Relaxed structures: Ia-3d Gd3Ga5O12(110) on P-4m2 AlInAs2(112) [zincblende (110)]

1 cell of Gd3Ga5O12(110) on 2 of AlInAs2(112), with [1-11] along [20-1]; the film is strained by −4.6% and −5.0% in the plane and +4.0% along its normal. The learned potential PET-MAD placed the film on the substrate, for up to three pairs of terminations. DFT then relaxed up to 6 Å on each side of the interface, with the rest of the substrate held and the rest of the film rigid, and the same atoms of each slab alone.

The strained slab of Ia-3d Gd3Ga5O12(110) alone (50 Ga, 30 Gd and 120 O atoms), relaxed in r2SCAN+rVV10:
200
Lattice="5.8546 8.3105 0 -5.8546 8.3105 0 0 0 38.4" pbc="T T F"
O -4.877 9.466 7.415
Ga -0.299 2.199 8.127
O 0.234 14.056 8.149
O 0.744 3.65 8.306
Gd -3.131 10.84 8.27
O -1.019 11.617 8.435
O 4.462 7.821 8.536
O 1.567 6.002 8.778
O -2.509 7.47 8.787
Gd -4.99 7.692 8.815
Gd 3.915 5.755 8.919
Ga 0.508 12.522 9.086
Ga 1.048 7.595 9.191
O 2.354 12.479 9.228
O 4.301 10.468 9.335
O 1.993 9.065 9.425
Ga -2.686 5.794 9.493
O 2.675 3.981 9.962
Ga 0.808 4.575 9.996
Ga 3.844 8.742 10.019
O -3.618 9.505 9.956
O -1.059 5.297 10.291
Ga -2.006 8.569 10.307
O -0.238 7.897 10.417
O -4.106 6.412 10.745
O -0.618 13.155 10.679
O 5.701 8.36 10.839
O 3.484 6.919 10.931
O 0.271 3.079 11.212
Gd -2.108 3.468 11.175
O -1.253 10.192 11.155
Ga -1.879 11.91 11.196
Ga 0.956 1.4 11.289
Gd 0.998 9.659 11.392
O 3.306 9.582 11.721
O 1.582 11.758 11.771
O 1.204 5.314 11.854
O -2.265 7.987 12.072
Gd -0.478 14.871 12.295
Ga -3.434 6.62 12.415
Ga 2.436 6.555 12.372
Gd -0.526 6.572 12.46
O -2.33 5.264 12.849
O 1.314 7.913 12.847
O -2.556 11.922 12.942
O -4.271 9.675 13.023
Gd 0.954 3.519 13.443
O -1.316 3.063 13.484
Ga 3.863 9.702 13.467
Gd -1.973 9.769 13.531
Ga 1.014 11.812 13.471
O 0.276 10.149 13.581
O 3.525 6.247 13.797
O -4.531 6.953 13.798
O 5.064 8.414 13.867
O -0.215 13.096 13.864
O -0.205 5.253 14.398
O -0.799 7.951 14.399
Ga -1.966 4.524 14.635
Ga -4.893 8.677 14.635
Ga 0.962 8.678 14.635
Ga -1.965 12.832 14.634
O 2.722 9.408 14.872
O 2.127 12.106 14.872
O 2.137 4.258 15.402
O -3.142 8.941 15.403
O 0.598 2.09 15.473
O -1.603 11.108 15.472
Ga 0.922 5.543 15.806
O -2.628 5.994 15.757
O 1.623 7.207 15.756
Ga -1.924 7.658 15.807
Gd 3.886 7.653 15.769
Gd 0.965 13.858 15.769
O -1.315 13.813 16.247
O 0.308 16.008 16.248
O -1.647 3.79 16.466
O 0.641 9.413 16.466
Ga -0.49 2.453 16.893
Gd -3.43 10.755 16.9
Ga -0.515 10.75 16.895
Gd 2.425 10.756 16.903
O 4.213 9.432 17.337
O 0.635 12.081 17.339
O 0.339 5.507 17.555
O -1.342 7.693 17.556
Gd -1.97 5.547 18.031
O 3.226 7.211 18.034
Ga -4.925 7.664 17.988
Gd 0.963 7.655 18.032
Ga -1.935 13.848 17.987
O 1.622 14.301 18.034
O 0.576 2.788 18.332
O -1.581 10.413 18.334
O 2.706 4.238 18.39
O -3.711 8.962 18.392
O 2.117 9.423 18.926
O 2.732 12.089 18.926
Ga 0.961 4.524 19.163
Ga -1.966 8.678 19.164
Ga 3.888 8.678 19.163
Ga 0.961 12.833 19.164
O -0.811 13.579 19.401
O -0.195 16.244 19.401
O -0.784 4.808 19.935
O -0.22 8.393 19.936
O 1.348 6.257 19.994
O -2.352 6.944 19.995
Gd 0.959 1.392 20.295
Ga -1.997 3.509 20.34
Ga 0.993 9.693 20.34
O 4.55 10.145 20.293
O 0.298 11.366 20.294
Gd -1.964 11.811 20.295
O 1.585 3.538 20.771
O -2.59 9.663 20.771
O 3.562 7.927 20.99
O 1.286 13.585 20.989
Ga -3.418 6.606 21.434
Gd -0.503 6.599 21.427
Ga 2.412 6.595 21.434
Gd -0.502 14.911 21.424
O 3.569 5.258 21.861
O -4.575 7.944 21.861
O 1.611 9.659 22.081
O 3.235 11.852 22.08
Ga 1.002 3.501 22.521
Ga -2.006 9.699 22.52
O 0.3 1.837 22.57
Gd 3.891 9.703 22.558
O -1.304 11.363 22.572
Gd 0.957 11.808 22.558
O -0.215 4.786 22.922
O -2.329 6.247 22.855
O 1.324 6.953 22.856
O -0.79 8.414 22.924
O 5.056 7.951 23.456
O -0.205 13.564 23.455
Ga -1.965 4.522 23.692
Ga -4.893 8.678 23.692
Ga 0.962 8.677 23.693
Ga -1.966 12.835 23.692
O 2.127 3.796 23.929
O -3.132 9.408 23.929
O -1.603 2.797 24.53
O 2.713 8.941 24.461
O 0.598 10.401 24.53
O 2.137 12.568 24.459
Gd 0.96 5.554 24.822
O 3.212 5.993 24.833
O -4.226 7.192 24.826
Gd -1.96 7.614 24.806
Ga 3.922 7.658 24.853
Ga 0.9 13.838 24.895
O -1.324 5.489 25.29
O 0.318 7.672 25.306
O 0.669 1.107 25.505
O -1.65 12.106 25.498
Gd -3.412 10.757 25.848
Ga -0.526 2.399 25.934
Ga -0.494 10.781 25.904
Gd 2.428 10.79 25.955
O 0.682 3.708 26.305
O -1.653 9.431 26.3
O 4.544 7.745 26.555
O 0.284 13.827 26.639
Gd -4.887 7.689 27.038
Ga -1.874 5.483 27.064
Gd 3.829 5.646 27.113
O 1.572 5.925 27.093
O -2.574 7.171 27.096
Ga 0.905 7.615 27.085
O 4.235 10.48 27.34
O 2.071 8.998 27.366
O 0.424 11.124 27.43
O 2.683 12.578 27.449
O -3.087 12.062 27.932
Ga 0.908 4.287 28.121
Ga -1.855 8.712 28.061
O -3.634 9.353 28.052
Ga 3.808 8.802 28.223
Ga 0.973 12.85 28.271
O -0.737 5.03 28.385
O -0.205 8.018 28.465
O 5.631 8.581 28.821
O 3.537 7.012 28.917
O 1.228 14.644 28.994
Ga -1.811 11.592 29.11
O -0.875 13.121 29.135
Gd 1.057 9.82 29.27
Gd -2.072 3.598 29.534
Ga -4.725 9.639 29.541
O 0.547 3.049 29.578
O -1.373 9.97 29.584
O 1.531 11.847 29.749
O 3.199 9.734 29.785
Gd -0.619 15.182 30.071
Ga -3.399 6.776 30.344
O -2.328 5.508 30.762
O -4.326 8.272 30.835
